Relaxed structures: R-3m Bi(0001) on I4/mmm Pt2Si(112)

5 cells of Bi(0001) on 4 of Pt2Si(112), with [10-10] along [11-1]; the film is strained by +4.0% and −1.5% in the plane and −1.3% along its normal. The learned potential PET-MAD placed the film on the substrate, for up to three pairs of terminations. DFT then relaxed up to 6 Å on each side of the interface, with the rest of the substrate held and the rest of the film rigid, and the same atoms of each slab alone.

The interface (Bi30Pt48Si24), relaxed in r2SCAN+rVV10:
102
Lattice="-8.1529 0 0 -4.0764 -11.138 0 0 0 35.84" pbc="T T F"
Si -9.815 -8.349 6.78
Si -5.739 -8.349 6.78
Si -5.739 -2.78 6.78
Si -1.663 -2.78 6.78
Pt -7.777 -9.708 6.894
Pt -3.7 -9.708 6.894
Pt -7.776 -6.995 6.897
Pt -3.699 -6.995 6.897
Pt -7.777 -4.139 6.894
Pt -3.7 -4.139 6.894
Pt -7.776 -1.426 6.897
Pt -3.699 -1.426 6.897
Si -11.867 -11.135 8.784
Si -7.79 -11.135 8.784
Si -7.79 -5.566 8.784
Si -3.714 -5.566 8.784
Pt -9.825 -9.751 8.851
Pt -5.748 -9.751 8.851
Pt -9.825 -6.953 8.854
Pt -5.749 -6.953 8.854
Pt -5.748 -4.182 8.851
Pt -1.672 -4.182 8.851
Pt -5.749 -1.384 8.854
Pt -1.672 -1.384 8.854
Pt -7.819 -9.745 10.845
Pt -3.742 -9.745 10.845
Si -9.859 -8.353 10.838
Si -5.783 -8.353 10.838
Pt -7.819 -6.961 10.844
Pt -3.743 -6.961 10.844
Pt -7.819 -4.176 10.845
Pt -3.742 -4.176 10.845
Si -5.783 -2.784 10.838
Si -1.706 -2.784 10.838
Pt -7.819 -1.392 10.844
Pt -3.743 -1.392 10.844
Pt -5.79 -9.749 12.844
Pt -9.864 -6.963 12.847
Si -7.824 -5.571 12.847
Si -3.751 -5.571 12.85
Pt -1.712 -4.177 12.843
Pt -5.786 -1.392 12.844
Pt -9.86 -9.747 12.859
Pt -5.787 -6.966 12.851
Pt -5.789 -4.175 12.852
Pt -1.707 -1.394 12.859
Si -7.823 -0.004 12.855
Si -3.747 0.001 12.854
Pt -3.761 -9.741 14.84
Pt -7.831 -6.979 14.825
Pt -3.754 -6.981 14.831
Pt -7.833 -4.166 14.826
Pt -3.75 -4.162 14.828
Pt -7.82 -1.408 14.848
Pt -3.762 -1.402 14.841
Pt -7.817 -9.738 14.853
Si -9.869 -8.379 14.902
Si -5.79 -8.356 14.913
Si -5.792 -2.792 14.91
Si -1.716 -2.76 14.903
Pt -9.865 -6.922 16.819
Pt -5.784 -6.928 16.847
Si -7.828 -5.575 16.82
Si -3.74 -5.569 16.825
Pt -5.785 -4.22 16.847
Pt -1.712 -4.226 16.814
Si -3.747 -0.008 16.85
Pt -9.869 -9.765 16.888
Pt -5.785 -9.797 16.874
Pt -5.785 -1.354 16.866
Pt -1.716 -1.388 16.895
Si -7.824 -0.005 16.851
Bi -9.772 -8.059 19.32
Bi -1.624 -3.195 19.349
Bi -5.737 -5.65 19.533
Bi -5.66 -9.884 19.627
Bi -5.654 -1.398 19.605
Bi -8.511 -5.644 20.923
Bi -8.373 -10.188 21.078
Bi -4.09 -7.773 21.136
Bi -4.114 -3.514 21.141
Bi -8.345 -1.091 21.075
Bi -11.061 -10.075 23.404
Bi -6.971 -7.84 23.404
Bi -2.847 -5.63 23.438
Bi -6.972 -3.421 23.404
Bi -2.91 -1.178 23.404
Bi -5.56 -10.087 25.008
Bi -9.636 -7.859 25.008
Bi -5.56 -5.632 25.008
Bi -1.483 -3.404 25.008
Bi -5.559 -1.176 25.008
Bi -8.177 -10.072 27.537
Bi -4.101 -7.844 27.537
Bi -8.177 -5.616 27.537
Bi -4.101 -3.389 27.537
Bi -8.177 -1.161 27.537
Bi -10.854 -10.074 29.106
Bi -6.778 -7.846 29.106
Bi -2.701 -5.619 29.106
Bi -6.777 -3.391 29.106
Bi -2.701 -1.163 29.106

The strained slab of R-3m Bi(0001) alone (Bi30), relaxed in r2SCAN+rVV10:
30
Lattice="-8.1529 0 0 -4.0764 -11.138 0 0 0 23.04" pbc="T T F"
Bi -5.669 -10.12 6.663
Bi -9.746 -7.892 6.663
Bi -5.669 -5.664 6.664
Bi -1.592 -3.437 6.664
Bi -5.669 -1.209 6.663
Bi -8.364 -10.118 8.262
Bi -4.288 -7.89 8.262
Bi -8.364 -5.663 8.262
Bi -4.288 -3.435 8.262
Bi -8.364 -1.207 8.262
Bi -10.992 -10.114 10.712
Bi -6.915 -7.886 10.712
Bi -2.839 -5.658 10.712
Bi -6.915 -3.431 10.711
Bi -2.839 -1.203 10.712
Bi -5.527 -10.114 12.291
Bi -9.604 -7.886 12.291
Bi -5.527 -5.659 12.291
Bi -1.451 -3.431 12.291
Bi -5.527 -1.203 12.291
Bi -8.145 -10.099 14.819
Bi -4.068 -7.871 14.819
Bi -8.145 -5.643 14.819
Bi -4.068 -3.416 14.819
Bi -8.145 -1.188 14.819
Bi -10.822 -10.101 16.389
Bi -6.745 -7.873 16.389
Bi -2.669 -5.646 16.389
Bi -6.745 -3.418 16.389
Bi -2.669 -1.19 16.389
